Relaxed point defects in ZnZrN2 (Pna21)

Each is one defect in a periodic cell, named by the atoms that it adds and removes. Nearby atoms may have rearranged, and its site needn't be the most stable one. Unless it was free, the lattice is the bulk crystal's, which may come from another functional.

One interstitial Zn atom (N32Zn17Zr16, charge +1, atomic moments summing to 0.7 μB), loosely relaxed in r2SCAN:
65
Lattice="0 0 10.494 -6.0404 -6.8402 5.247 6.0404 -6.8402 5.247" pbc="T T T"
N 0.544 -2.56 2.022
Zn -0.406 -0.83 2.524
N -0.449 -4.337 4.482
N -0.366 -0.812 4.543
N -3.512 -5.975 4.655
N 2.551 -6.042 4.699
Zn -2.455 -4.294 4.935
Zr 0.513 -2.602 5.12
Zn 0.503 -6.002 5.164
Zn 3.527 -4.264 5.177
Zn -1.737 -2.572 6.677
N 0.457 -6.058 7.214
N 3.475 -4.22 7.214
N 0.49 -9.43 7.326
N -2.527 -7.657 7.293
N 0.397 -2.686 7.332
N 3.559 -7.666 7.384
N -2.491 -4.218 7.387
Zr 2.448 -5.924 7.723
Zn -3.503 -9.402 7.839
Zn 2.512 -9.418 7.802
Zn -0.521 -7.721 7.826
Zr -3.583 -5.937 7.807
Zn -0.419 -0.76 7.916
Zr -0.496 -4.457 8.03
N 2.565 -9.399 9.846
N 2.507 -5.92 9.801
N -0.51 -11.103 9.873
N -3.49 -9.417 9.885
N -0.465 -7.689 9.863
N -3.518 -5.982 9.893
N -0.439 -0.819 9.912
N -0.464 -4.289 10.102
Zr 3.647 -7.645 10.166
Zr 0.567 -9.392 10.382
Zr -2.468 -7.713 10.411
Zr 0.611 -2.522 10.448
Zn 0.52 -12.775 10.451
Zn 0.574 -6.063 10.475
Zn -2.54 -4.282 10.469
Zn 3.507 -4.254 10.455
N 0.478 -12.774 12.485
N 0.456 -9.414 12.486
N -2.537 -7.684 12.507
N 3.521 -7.688 12.451
N 0.505 -6.071 12.49
N -2.572 -4.277 12.515
N 3.446 -4.286 12.499
Zr -0.526 -4.325 12.894
Zr -3.59 -5.98 13.041
Zr -0.594 -11.107 13.068
Zn -3.512 -9.394 13.078
Zn -0.536 -7.703 13.071
Zr 2.473 -6.014 13.075
Zn 2.258 -9.372 13.258
N -3.453 -9.377 15.115
N -0.457 -7.705 15.117
N -0.512 -11.081 15.166
N 2.556 -9.395 15.204
Zn 0.518 -12.802 15.673
Zr 0.544 -9.386 15.743
Zr -2.437 -7.683 15.689
Zr 3.624 -7.712 15.765
N 0.463 -12.822 17.718
Zr -0.597 -11.142 18.289

One interstitial Zr atom (N32Zn16Zr17, charge +4), loosely relaxed in r2SCAN:
65
Lattice="0 0 10.494 -6.0404 -6.8402 5.247 6.0404 -6.8402 5.247" pbc="T T T"
N 0.543 -2.544 2.303
Zn -0.541 -0.799 2.634
Zn -2.691 -4.237 4.396
N -0.604 -4.441 4.592
N -0.408 -0.878 4.654
Zr 0.535 -2.653 5.091
Zn 3.55 -4.315 5.2
Zr -1.319 -5.926 6.153
N -2.47 -7.473 7.228
N 3.443 -4.366 7.25
N 0.419 -2.568 7.193
N 0.47 -9.321 7.259
N 3.494 -7.585 7.293
N -2.419 -4.509 7.405
N 0.225 -5.784 7.529
Zn 2.322 -2.803 7.722
Zn 2.423 -9.228 7.773
Zn -3.405 -9.294 7.857
Zr 2.355 -5.96 7.889
Zn -0.491 -0.853 7.86
Zn -0.541 -7.781 8.069
Zr -3.662 -6.032 8.145
Zr -0.588 -4.001 8.281
N 2.534 -9.366 9.844
N 2.394 -2.788 9.792
N -3.468 -9.442 9.904
N -0.436 -0.837 9.91
N -0.463 -11.08 9.992
N 2.527 -6.012 10.001
N -0.443 -7.689 10.063
N -3.512 -6.092 10.323
Zr 3.634 -7.749 10.42
Zn 3.555 -4.275 10.448
N -0.508 -4.136 10.419
Zn 0.588 -12.816 10.465
Zr 0.616 -9.415 10.543
Zn 0.539 -5.977 10.526
Zr -2.422 -7.853 10.624
Zn -2.598 -4.226 10.607
Zr 0.627 -2.387 10.733
N 0.521 -12.849 12.528
N 3.572 -7.777 12.502
N 3.522 -4.148 12.478
N 0.554 -9.474 12.642
N -2.517 -7.817 12.749
N 0.539 -6.032 12.651
N -2.668 -4.186 12.676
Zr -3.718 -5.95 12.78
Zr 2.624 -5.959 12.875
Zr -0.577 -4.287 12.869
Zr -0.583 -11.186 13.048
Zn -0.391 -7.758 12.957
Zn 2.575 -9.46 13.083
Zn 0.718 -6.028 14.838
Zr -2.562 -7.929 14.908
N -3.462 -6.092 14.977
N 2.644 -5.981 14.986
N -0.492 -11.069 15.139
N 2.581 -9.42 15.147
N -0.513 -7.563 15.241
Zr 0.559 -9.35 15.664
Zr 3.614 -7.675 15.677
Zn 0.345 -12.818 15.774
N 0.313 -12.773 17.79
Zr -0.575 -11.021 18.379

One interstitial Zr atom (N32Zn16Zr17, charge +3, atomic moments summing to 0.7 μB), loosely relaxed in r2SCAN:
65
Lattice="0 0 10.494 -6.0404 -6.8402 5.247 6.0404 -6.8402 5.247" pbc="T T T"
N 0.546 -2.546 2.278
Zn -0.534 -0.805 2.625
Zn -2.697 -4.187 4.361
N -0.606 -4.413 4.562
N -0.405 -0.877 4.647
Zr 0.536 -2.647 5.092
Zn 3.548 -4.302 5.207
Zr -1.419 -5.873 6.116
N -2.5 -7.49 7.213
N 3.44 -4.358 7.248
N 0.425 -2.574 7.19
N 0.463 -9.344 7.263
N 3.5 -7.588 7.288
N 0.273 -5.874 7.468
N -2.465 -4.479 7.487
Zn 2.336 -2.784 7.742
Zn -3.4 -9.283 7.848
Zn 2.415 -9.221 7.754
Zr 2.357 -5.965 7.897
Zn -0.491 -0.869 7.863
Zn -0.534 -7.755 8.018
Zr -3.672 -6.035 8.152
Zr -0.553 -4.088 8.211
N 2.515 -9.332 9.832
N 2.404 -2.785 9.805
N -3.468 -9.435 9.904
N -0.427 -0.83 9.912
N -0.462 -11.076 9.998
N -0.461 -7.688 10.036
N 2.528 -6.016 10.018
N -3.518 -6.087 10.334
Zr 3.639 -7.743 10.431
N -0.502 -4.163 10.384
Zn 0.599 -12.813 10.466
Zr 0.604 -9.396 10.542
Zn 0.531 -5.991 10.526
Zn 3.556 -4.278 10.457
Zr -2.426 -7.846 10.637
Zn -2.588 -4.23 10.584
Zr 0.618 -2.414 10.708
N 0.508 -12.848 12.525
N 3.567 -7.773 12.51
N 3.52 -4.159 12.486
N 0.553 -9.472 12.636
N 0.535 -6.039 12.649
N -2.657 -4.18 12.67
N -2.522 -7.809 12.773
Zr -3.707 -5.951 12.799
Zr 2.607 -5.961 12.884
Zr -0.567 -4.291 12.857
Zr -0.586 -11.184 13.043
Zn -0.389 -7.762 13.021
Zn 2.583 -9.473 13.099
Zn 0.724 -6.018 14.92
Zr -2.535 -7.908 14.974
N -3.443 -6.044 14.992
N 2.653 -5.972 14.991
N -0.496 -11.089 15.133
N 2.575 -9.408 15.167
N -0.475 -7.593 15.207
Zr 0.556 -9.367 15.668
Zr 3.618 -7.67 15.676
Zn 0.358 -12.822 15.781
N 0.319 -12.784 17.799
Zr -0.579 -11.034 18.387

N in place of one Zn atom (N33Zn15Zr16, charge +1), loosely relaxed in r2SCAN:
64
Lattice="0 0 10.494 -6.0404 -6.8402 5.247 6.0404 -6.8402 5.247" pbc="T T T"
Zn -0.588 -0.999 2.61
N -0.447 -0.841 4.615
N -3.205 -6.046 4.723
N 2.524 -5.994 4.685
N -0.444 -4.215 4.7
Zn 0.495 -5.986 5.218
Zn -2.479 -4.243 5.202
Zn 3.453 -4.221 5.209
Zr 0.575 -2.515 5.275
N -2.48 -7.666 7.33
N 3.445 -7.684 7.315
N 0.448 -5.967 7.27
N -2.589 -4.282 7.261
N 3.439 -4.234 7.273
N 0.466 -2.512 7.424
Zr -3.61 -5.994 7.645
Zn 2.476 -9.453 7.837
Zn -3.523 -9.415 7.84
Zn -0.447 -7.712 7.846
Zr -0.597 -4.283 7.832
Zn -0.475 -0.746 7.792
Zr 2.418 -5.952 7.863
N -3.567 -5.967 9.731
N -3.524 -9.361 9.882
N 2.585 -9.402 9.881
N -0.458 -7.614 9.886
N 2.51 -6.003 9.949
N -0.506 -4.228 9.919
N -0.626 -10.866 9.994
N -0.374 -0.607 10.206
Zr 3.595 -7.706 10.446
Zr -2.467 -7.648 10.371
Zr 0.609 -2.562 10.401
Zr 0.573 -9.312 10.47
Zn 0.501 -5.952 10.488
Zn -2.545 -4.318 10.465
Zn 3.586 -4.309 10.455
N 0.283 -13.218 10.712
N 0.288 -13.066 12.052
N -2.526 -7.658 12.486
N 0.47 -5.976 12.535
N -2.556 -4.298 12.511
N 3.504 -4.267 12.512
N 0.52 -2.602 12.479
N 0.496 -9.426 12.569
N 3.568 -7.679 12.572
Zr -0.605 -11.154 12.875
Zn -3.51 -9.354 13.111
Zn 2.536 -9.395 13.088
Zn -0.515 -7.675 13.079
Zr 2.468 -5.961 13.076
Zr -0.562 -4.283 13.09
Zr -3.557 -5.981 13.185
N -0.502 -11.188 14.953
N 2.607 -9.411 15.135
N -0.35 -7.741 15.122
N -3.461 -9.455 15.168
Zr 0.585 -9.493 15.603
Zn 0.518 -12.812 15.719
Zr -2.333 -7.768 15.723
Zr 3.521 -7.697 15.745
N 0.486 -9.443 17.714
N 0.486 -12.771 17.784
Zr -0.569 -11.087 18.435

N in place of one Zn atom (N33Zn15Zr16, charge +3), loosely relaxed in r2SCAN:
64
Lattice="0 0 10.494 -6.0404 -6.8402 5.247 6.0404 -6.8402 5.247" pbc="T T T"
N 0.553 -2.509 1.973
Zn -0.595 -0.947 2.57
N -0.426 -4.191 4.637
N -0.463 -0.804 4.576
N -3.275 -6.044 4.732
N 2.462 -6.02 4.67
Zn 0.433 -5.98 5.225
Zn -2.425 -4.271 5.203
Zr 0.573 -2.485 5.217
Zn 3.124 -4.286 5.32
N -2.453 -7.667 7.308
N 3.47 -7.685 7.26
N 0.45 -5.97 7.292
N -2.547 -4.275 7.255
N 3.456 -4.24 7.274
N 0.478 -9.543 7.446
N 0.472 -2.49 7.365
Zr -3.59 -5.983 7.607
Zn -0.492 -0.76 7.709
Zn -3.483 -9.393 7.825
Zn 2.536 -9.445 7.86
Zn -0.455 -7.718 7.87
Zr 2.422 -5.973 7.872
Zr -0.568 -4.257 7.868
N -3.527 -5.971 9.703
N -3.456 -9.384 9.884
N 2.588 -9.406 9.917
N -0.397 -7.762 9.917
N 2.509 -6.016 9.958
N -0.476 -4.143 9.964
N -0.25 -11.638 10.071
Zr 0.628 -9.478 10.4
Zr -2.427 -7.651 10.374
Zr 0.611 -2.413 10.413
Zr 3.593 -7.697 10.485
Zn 0.48 -5.976 10.464
Zn -2.538 -4.305 10.455
Zn 3.513 -4.296 10.485
N -0.091 -12.809 10.703
N 0.294 -12.818 12.02
N 0.505 -9.449 12.466
N -2.499 -7.664 12.486
N 0.424 -5.978 12.501
N -2.551 -4.288 12.508
N 3.49 -4.295 12.544
N 3.55 -7.683 12.607
Zr 2.409 -5.98 13.046
Zr -0.543 -4.24 13.011
Zr -0.618 -11.06 13.07
Zn 2.512 -9.43 13.103
Zn -3.526 -9.339 13.103
Zn -0.487 -7.698 13.073
Zr -3.521 -5.986 13.172
N -0.502 -11.112 15.124
N 2.574 -9.407 15.15
N -0.337 -7.77 15.141
N -3.486 -9.443 15.163
N 5.666 -7.163 15.357
Zn 0.571 -12.815 15.639
Zr -2.337 -7.759 15.703
Zr 3.521 -7.684 15.679
Zr 0.607 -9.461 15.79
N 0.526 -12.829 17.683
Zr -0.575 -11.28 18.341

N in place of one Zn atom (N33Zn15Zr16, charge -3), loosely relaxed in r2SCAN:
64
Lattice="0 0 10.494 -6.0404 -6.8402 5.247 6.0404 -6.8402 5.247" pbc="T T T"
N 0.47 -2.614 2.031
Zn -0.485 -0.87 2.574
N 2.498 -6.03 4.625
N -0.493 -4.291 4.695
N -0.477 -0.806 4.654
Zn 0.491 -6.031 5.199
Zn -2.546 -4.338 5.221
Zr 0.467 -2.526 5.248
Zn 3.14 -4.241 5.254
N 0.476 -6.019 7.245
N 0.523 -9.519 7.333
N -2.473 -7.758 7.316
N 3.525 -7.72 7.29
N 3.444 -4.365 7.26
N -2.546 -4.312 7.279
N 0.517 -2.608 7.345
Zn -3.533 -9.466 7.807
Zn 2.559 -9.47 7.839
Zn -0.451 -7.745 7.845
Zr -0.558 -4.322 7.828
Zr -3.546 -6.051 7.885
Zr 2.456 -6.032 7.867
Zn -0.458 -0.83 7.896
N -3.716 -9.367 9.815
N -1.205 -10.235 9.936
N 2.69 -9.406 9.87
N -0.364 -7.547 9.857
N -0.488 -4.278 9.903
N -0.563 -1.028 9.864
N -3.439 -6.125 9.994
N 2.544 -5.981 9.961
N -0.082 -11.244 10.272
Zr -2.332 -7.898 10.394
Zr 0.571 -2.563 10.436
Zr 0.664 -9.305 10.459
Zr 3.617 -7.688 10.476
Zn 0.529 -5.929 10.495
Zn -2.489 -4.358 10.455
Zn 3.647 -4.275 10.457
N 0.59 -9.389 12.528
N -2.44 -7.816 12.476
N 0.461 -5.993 12.545
N -2.544 -4.323 12.494
N 3.544 -4.311 12.528
N 3.537 -7.708 12.564
N 0.555 -12.928 12.702
Zr -0.486 -11.215 12.734
Zr -3.534 -6.077 13.017
Zr 2.472 -5.984 13.043
Zn -3.481 -9.471 13.109
Zn 2.556 -9.449 13.106
Zn -0.463 -7.743 13.101
Zr -0.575 -4.307 13.104
N -0.476 -11.139 14.971
N -3.229 -6.077 15.031
N -3.446 -9.449 15.137
N 2.566 -9.499 15.151
N -0.373 -7.782 15.151
Zn 0.515 -12.794 15.709
Zr 0.57 -9.532 15.691
Zr -2.383 -7.763 15.698
Zr 3.578 -7.758 15.68
N 0.481 -12.835 17.799
Zr -0.537 -11.14 18.601

N in place of one Zn atom (N33Zn15Zr16, charge -5), loosely relaxed in r2SCAN:
64
Lattice="0 0 10.494 -6.0404 -6.8402 5.247 6.0404 -6.8402 5.247" pbc="T T T"
N 0.554 -2.581 2.046
Zn -0.468 -0.841 2.515
N -0.51 -4.272 4.584
N -0.378 -0.821 4.62
N -3.292 -6.041 4.717
N 2.35 -5.9 5.117
Zr 0.564 -2.575 5.123
Zn -2.501 -4.251 5.217
Zn 0.37 -5.977 5.285
Zn 3.421 -4.203 5.346
N 0.558 -2.621 7.203
N -2.541 -4.228 7.279
N 0.459 -9.568 7.398
N -2.516 -7.748 7.372
N 0.264 -6.003 7.355
N 3.484 -4.19 7.383
Zn -0.524 -0.856 7.399
N 3.502 -7.692 7.505
Zr 2.373 -5.938 7.554
Zr -3.589 -5.971 7.745
Zn -3.458 -9.526 7.826
Zn 2.492 -9.495 7.826
Zn -0.48 -7.802 7.904
Zr -0.578 -4.239 7.895
N -0.491 -0.847 9.553
N 2.509 -5.896 9.734
N 2.578 -9.46 9.839
N -3.45 -5.974 9.849
N -3.507 -9.364 9.866
N -0.431 -7.535 9.949
N -0.452 -4.203 9.997
Zr 3.577 -7.65 10.108
N -0.665 -10.692 10.227
Zr -2.419 -7.69 10.408
Zr 0.508 -2.387 10.436
Zr 0.614 -9.233 10.521
Zn 0.655 -5.91 10.52
Zn -2.488 -4.256 10.472
Zn 3.539 -4.325 10.506
N 3.501 -7.747 12.2
N -2.447 -7.697 12.515
N -2.497 -4.331 12.514
N 0.486 -12.833 12.599
N 0.588 -9.347 12.601
N 0.648 -6.014 12.611
N 3.562 -4.401 12.628
Zr -0.526 -11.099 12.923
Zr -0.474 -4.333 12.997
Zn -3.511 -9.368 13.142
Zn 2.584 -9.326 13.096
Zn -0.417 -7.667 13.153
Zr -3.508 -6.023 13.153
Zr 2.686 -6.176 13.395
N 4.825 -6.484 14.504
N -0.506 -11.097 15.07
N -3.509 -9.398 15.189
N 2.549 -9.416 15.161
N -0.41 -7.764 15.21
Zn 0.559 -12.754 15.658
Zr 0.561 -9.498 15.801
Zr -2.402 -7.757 15.773
Zr 3.644 -7.736 15.76
N 0.621 -12.849 17.693
Zr -0.586 -11.432 18.744

N in place of one Zn atom (N33Zn15Zr16, charge +2, atomic moments summing to 0.7 μB), loosely relaxed in r2SCAN:
64
Lattice="0 0 10.494 -6.0404 -6.8402 5.247 6.0404 -6.8402 5.247" pbc="T T T"
N 0.548 -2.513 1.977
Zn -0.556 -0.884 2.557
N -0.424 -4.197 4.636
N -0.448 -0.823 4.578
N -3.269 -6.033 4.72
N 2.475 -6.008 4.684
Zn 0.454 -5.978 5.223
Zn -2.426 -4.264 5.2
Zr 0.592 -2.502 5.221
Zn 3.321 -4.288 5.276
N -2.465 -7.669 7.304
N 3.463 -7.679 7.291
N 0.433 -5.97 7.292
N -2.556 -4.272 7.253
N 3.438 -4.232 7.283
N 0.476 -9.538 7.435
N 0.467 -2.493 7.364
Zr -3.61 -5.98 7.593
Zn -3.488 -9.4 7.825
Zn -0.491 -0.754 7.774
Zn 2.528 -9.442 7.864
Zn -0.461 -7.721 7.872
Zr 2.413 -5.962 7.864
Zr -0.579 -4.255 7.867
N -3.533 -5.971 9.696
N -3.439 -9.393 9.886
N 2.579 -9.409 9.919
N -0.402 -7.771 9.916
N 2.507 -6.012 9.95
N -0.479 -4.15 9.96
N -0.375 -11.596 10.084
Zr 0.612 -9.509 10.406
Zr -2.431 -7.65 10.372
Zn -2.538 -4.303 10.445
Zr 0.606 -2.397 10.412
Zr 3.6 -7.701 10.461
Zn 0.482 -5.979 10.466
Zn 3.516 -4.292 10.485
N -0.098 -12.825 10.689
N 0.274 -12.827 12.052
N 0.511 -9.457 12.469
N -2.5 -7.661 12.486
N 0.431 -5.98 12.507
N -2.551 -4.285 12.504
N 3.489 -4.299 12.539
N 3.55 -7.676 12.579
Zr -0.544 -4.24 13.015
Zr -0.631 -11.081 13.053
Zn 2.515 -9.416 13.1
Zn -3.532 -9.34 13.101
Zn -0.481 -7.708 13.07
Zr 2.417 -5.982 13.064
Zr -3.527 -5.983 13.168
N -0.501 -11.123 15.111
N -0.335 -7.772 15.142
N -3.485 -9.431 15.162
N 2.576 -9.4 15.151
N 5.661 -7.226 15.328
Zn 0.563 -12.823 15.648
Zr -2.34 -7.75 15.7
Zr 3.529 -7.673 15.711
Zr 0.604 -9.469 15.783
N 0.518 -12.822 17.689
Zr -0.572 -11.277 18.37

N in place of one Zn atom (N33Zn15Zr16, charge -2, atomic moments summing to 0.7 μB), loosely relaxed in r2SCAN:
64
Lattice="0 0 10.494 -6.0404 -6.8402 5.247 6.0404 -6.8402 5.247" pbc="T T T"
N 0.487 -2.614 2.072
Zn -0.487 -0.863 2.559
N -0.474 -4.285 4.642
N -0.446 -0.879 4.625
N 2.503 -6.021 4.702
N -3.249 -6.08 4.838
Zn 0.482 -5.995 5.235
Zn -2.485 -4.264 5.228
Zr 0.55 -2.57 5.203
Zn 3.376 -4.287 5.268
N 0.545 -9.392 7.224
N 3.53 -7.712 7.307
N 0.426 -6.01 7.285
N 3.454 -4.298 7.289
N -2.548 -4.25 7.27
N 0.498 -2.636 7.292
N -2.497 -7.764 7.35
Zr -3.62 -5.994 7.647
Zr 2.434 -6.012 7.806
Zn -3.517 -9.458 7.878
Zn 2.52 -9.432 7.868
Zn -0.488 -7.749 7.892
Zr -0.585 -4.307 7.88
Zn -0.487 -0.879 7.86
N 0.48 -11.305 9.563
N -0.818 -10.829 9.738
N -3.473 -6.007 9.773
N -0.498 -1.007 9.844
N -3.502 -9.396 9.924
N 2.638 -9.367 9.913
N -0.425 -7.724 9.932
N 2.501 -6.01 9.888
N -0.501 -4.306 9.974
Zr -2.447 -7.682 10.426
Zr 0.632 -9.428 10.544
Zr 3.625 -7.677 10.455
Zn 0.505 -6.017 10.484
Zn -2.537 -4.347 10.495
Zn 3.458 -4.298 10.49
Zr 0.578 -2.567 10.467
N 3.513 -7.688 12.546
N -2.561 -7.639 12.542
N 0.441 -6.023 12.532
N 3.429 -4.327 12.513
N 0.503 -9.482 12.636
N -2.63 -4.351 12.564
N 0.399 -12.801 12.685
Zn -3.526 -9.394 13.083
Zn 2.559 -9.418 13.12
Zn -0.55 -7.715 13.09
Zr 2.434 -6 13.108
Zr -0.606 -4.326 13.061
Zr -0.606 -11.166 13.203
Zr -3.674 -5.999 13.3
N -3.473 -9.444 15.11
N -0.383 -7.707 15.12
N 2.641 -9.445 15.151
N -0.509 -11.101 15.327
Zn 0.603 -12.891 15.641
Zr 0.647 -9.386 15.659
Zr 3.646 -7.724 15.705
Zr -2.364 -7.806 15.756
N 0.48 -12.947 17.658
Zr -0.51 -11.176 18.118

N in place of one Zn atom (N33Zn15Zr16, charge -4, atomic moments summing to 0.6 μB), loosely relaxed in r2SCAN:
64
Lattice="0 0 10.494 -6.0404 -6.8402 5.247 6.0404 -6.8402 5.247" pbc="T T T"
N 0.536 -2.552 2.018
Zn -0.442 -0.824 2.566
N -0.502 -4.264 4.581
N -0.384 -0.828 4.649
N -3.285 -6.037 4.694
N 2.341 -5.951 5.027
Zn -2.496 -4.256 5.212
Zr 0.567 -2.578 5.151
Zn 0.37 -5.982 5.274
Zn 3.419 -4.242 5.312
N 0.554 -2.623 7.235
N 0.294 -5.999 7.345
N -2.544 -4.235 7.273
N 3.458 -4.217 7.347
N 0.464 -9.571 7.397
N -2.51 -7.744 7.359
N 3.533 -7.685 7.459
Zn -0.503 -0.855 7.457
Zr 2.381 -5.944 7.638
Zr -3.586 -5.975 7.748
Zn -3.477 -9.501 7.822
Zn 2.497 -9.482 7.831
Zn -0.482 -7.795 7.889
Zr -0.586 -4.25 7.895
N -0.485 -0.832 9.605
N 2.595 -9.443 9.842
N 2.513 -5.927 9.767
N -3.513 -9.383 9.863
N -0.43 -7.545 9.933
N -3.455 -5.982 9.856
N -0.461 -4.2 9.996
N -0.666 -10.697 10.215
Zr 3.59 -7.665 10.196
Zr -2.422 -7.704 10.399
Zr 0.538 -2.391 10.404
Zr 0.617 -9.237 10.515
Zn 0.624 -5.912 10.517
Zn -2.501 -4.264 10.462
Zn 3.556 -4.318 10.495
N 3.509 -7.757 12.269
N -2.447 -7.699 12.505
N -2.497 -4.31 12.503
N 0.488 -12.824 12.606
N 0.581 -9.351 12.595
N 0.633 -6.004 12.599
N 3.559 -4.385 12.616
Zr -0.536 -11.103 12.908
Zr -0.477 -4.311 12.991
Zn -3.5 -9.372 13.126
Zn 2.57 -9.356 13.106
Zn -0.423 -7.667 13.147
Zr -3.501 -6.012 13.137
Zr 2.661 -6.137 13.343
N 4.815 -6.487 14.555
N -0.511 -11.101 15.06
N -3.491 -9.417 15.175
N 2.549 -9.403 15.165
N -0.414 -7.767 15.203
Zn 0.555 -12.753 15.667
Zr 0.558 -9.496 15.788
Zr -2.404 -7.755 15.759
Zr 3.623 -7.712 15.788
N 0.608 -12.841 17.709
Zr -0.576 -11.396 18.727

N in place of one Zn atom (N33Zn15Zr16, charge -6, atomic moments summing to 0.7 μB), loosely relaxed in r2SCAN:
64
Lattice="0 0 10.494 -6.0404 -6.8402 5.247 6.0404 -6.8402 5.247" pbc="T T T"
N 0.672 -2.755 2.231
Zn -0.483 -0.87 2.326
N -0.402 -0.822 4.528
N -0.52 -4.322 4.577
N -3.326 -6.01 4.686
Zr 0.592 -2.586 4.937
N 2.365 -5.955 5.136
Zn -2.491 -4.248 5.222
Zn 0.375 -5.995 5.297
Zn 3.451 -4.235 5.344
N 0.618 -2.678 7.026
N -2.51 -7.724 7.344
N -2.532 -4.184 7.287
Zn -0.48 -0.948 7.327
N 0.418 -9.583 7.417
N 0.203 -5.935 7.372
N 3.487 -4.18 7.378
N 3.312 -7.637 7.596
Zr 2.296 -5.871 7.614
Zn -3.361 -9.542 7.816
Zn 2.443 -9.498 7.849
Zr -3.544 -5.94 7.783
Zn -0.482 -7.785 7.891
Zr -0.574 -4.144 7.912
N -0.538 -0.994 9.363
N 2.486 -5.861 9.752
N -3.421 -9.367 9.863
N 2.598 -9.444 9.859
N -0.424 -7.544 9.94
N -3.446 -5.965 9.882
N -0.465 -4.173 10.043
Zr 3.576 -7.62 10.093
N -0.592 -10.757 10.323
Zr -2.406 -7.68 10.432
Zr 0.64 -9.231 10.537
Zn 0.635 -5.893 10.535
Zn 3.537 -4.268 10.478
Zn -2.503 -4.227 10.485
Zr 0.437 -2.351 10.566
N 3.5 -7.713 12.194
N -2.446 -7.686 12.534
N 3.619 -4.401 12.543
N -2.529 -4.305 12.516
N 0.542 -12.808 12.645
N 0.616 -9.341 12.61
N 0.672 -6.068 12.615
Zr -0.505 -11.095 12.892
Zr -0.473 -4.417 13.003
Zn -3.55 -9.371 13.147
Zn 2.607 -9.283 13.124
Zr -3.533 -6.004 13.122
Zn -0.41 -7.683 13.16
Zr 2.744 -6.116 13.377
N 4.771 -6.579 14.511
N -0.502 -11.074 15.049
N -3.559 -9.351 15.197
N 2.557 -9.36 15.201
N -0.426 -7.769 15.21
Zn 0.52 -12.758 15.628
Zr -2.425 -7.734 15.746
Zr 0.552 -9.487 15.823
Zr 3.685 -7.729 15.904
N 0.584 -12.866 17.676
Zr -0.603 -11.489 18.817

N in place of one Zr atom (N33Zn16Zr15, charge +1), loosely relaxed in r2SCAN:
64
Lattice="0 0 10.494 -6.0404 -6.8402 5.247 6.0404 -6.8402 5.247" pbc="T T T"
N 0.5 -2.574 2.074
Zn -0.521 -0.831 2.606
N 2.449 -6.05 4.656
N -0.558 -4.226 4.733
N -0.492 -0.833 4.667
Zn 0.477 -6.041 5.24
Zn 3.414 -4.339 5.19
Zr 0.569 -2.513 5.226
Zn -2.473 -4.544 5.308
N 3.463 -4.286 7.249
N 3.477 -7.724 7.327
N 0.453 -6.001 7.309
N -2.613 -4.302 7.275
N 0.503 -2.581 7.315
N -2.436 -7.657 7.372
Zn -3.493 -9.399 7.833
Zn 2.338 -9.365 7.84
Zr -0.587 -4.289 7.822
Zn -0.498 -0.827 7.836
Zn -0.376 -7.762 7.876
Zr -3.603 -6.012 7.941
Zr 2.472 -5.962 7.857
N -3.473 -9.404 9.901
N -0.527 -4.294 9.92
N -0.497 -0.925 9.886
N -3.466 -6.088 10.043
N 2.58 -5.935 9.967
N 1.941 -9.038 10.064
N -0.141 -7.934 10.077
N -0.605 -11.252 10.186
Zn 0.526 -12.928 10.435
Zn 3.71 -4.228 10.425
Zr -2.334 -7.816 10.466
Zr 3.553 -7.675 10.461
Zn 0.603 -5.863 10.508
Zn -2.554 -4.267 10.495
Zr 0.571 -2.578 10.464
N 0.801 -8.719 10.682
N 0.602 -9.1 11.99
Zr -0.513 -11.065 12.449
N 0.496 -12.873 12.5
N -2.513 -7.736 12.501
N 3.523 -7.652 12.52
N 0.438 -5.912 12.517
N 3.551 -4.252 12.542
N -2.632 -4.202 12.577
Zn 2.53 -9.388 12.992
Zn -0.511 -7.623 13.049
Zr -3.619 -5.992 12.963
Zn -3.505 -9.436 13.125
Zr 2.458 -5.93 13.058
Zr -0.617 -4.235 13.112
N -0.439 -11.063 14.788
N 2.522 -9.436 15.045
N -0.457 -7.736 15.064
N -3.519 -6.055 15.077
N -3.462 -9.408 15.173
Zn 0.407 -12.721 15.675
Zr 0.525 -9.48 15.651
Zr -2.432 -7.726 15.722
Zr 3.546 -7.745 15.692
N 0.438 -9.465 17.74
N 0.405 -12.759 17.769
Zr -0.561 -11.093 18.605

N in place of one Zr atom (N33Zn16Zr15, charge +3, atomic moments summing to 1.5 μB), loosely relaxed in r2SCAN:
64
Lattice="0 0 10.494 -6.0404 -6.8402 5.247 6.0404 -6.8402 5.247" pbc="T T T"
N 0.485 -2.585 2.034
Zn -0.553 -0.86 2.608
N 2.499 -6.035 4.633
N -0.565 -0.806 4.665
N -0.6 -4.194 4.768
Zn 0.45 -6.025 5.211
Zr 0.503 -2.475 5.243
Zn -5.299 -6.355 5.294
Zn -2.699 -4.334 5.275
Zn 3.049 -4.291 5.299
N 3.496 -4.297 7.21
N 3.45 -7.743 7.337
N 0.483 -6.04 7.274
N -2.633 -4.336 7.295
N 0.493 -2.575 7.336
N -2.44 -7.645 7.366
Zn -3.524 -9.373 7.807
Zr -0.596 -4.332 7.764
Zn -0.507 -0.819 7.842
Zn 2.372 -9.424 7.881
Zn -0.385 -7.761 7.887
Zr 2.471 -5.988 7.871
Zr -3.612 -6.019 7.959
N -3.527 -9.392 9.883
N -0.506 -4.375 9.872
N -0.478 -0.91 9.894
N 2.032 -9.34 10.025
N -0.128 -8.075 10.034
N 2.568 -5.965 9.989
N -3.49 -6.104 10.062
N -0.114 -10.377 10.241
Zr -2.332 -7.835 10.448
Zr 0.568 -2.642 10.419
Zr 3.471 -7.744 10.461
Zn 0.589 -5.972 10.516
Zn -2.514 -4.294 10.481
Zn 3.66 -4.236 10.463
N 0.661 -9.21 10.558
N 0.646 -9.218 12.058
N 0.437 -12.845 12.45
N -2.479 -7.757 12.485
N 3.517 -7.666 12.521
N 0.47 -5.917 12.536
N -2.612 -4.236 12.556
N 3.607 -4.206 12.567
Zr -0.518 -11.057 12.772
Zr -3.598 -6.007 12.933
Zn 2.553 -9.405 13.011
Zn -0.462 -7.652 12.995
Zr 2.496 -5.918 13.024
Zn -3.506 -9.418 13.129
Zr -0.613 -4.249 13.141
N -0.446 -11.086 14.861
N 2.563 -9.438 15.049
N -0.419 -7.74 15.029
N -3.495 -6.056 15.057
N -3.449 -9.407 15.176
Zr 0.576 -9.448 15.628
Zn 0.394 -12.772 15.733
Zr -2.391 -7.714 15.714
Zr 3.558 -7.746 15.709
N 0.461 -9.449 17.682
N 0.383 -12.706 17.822
Zr -0.508 -10.989 18.532
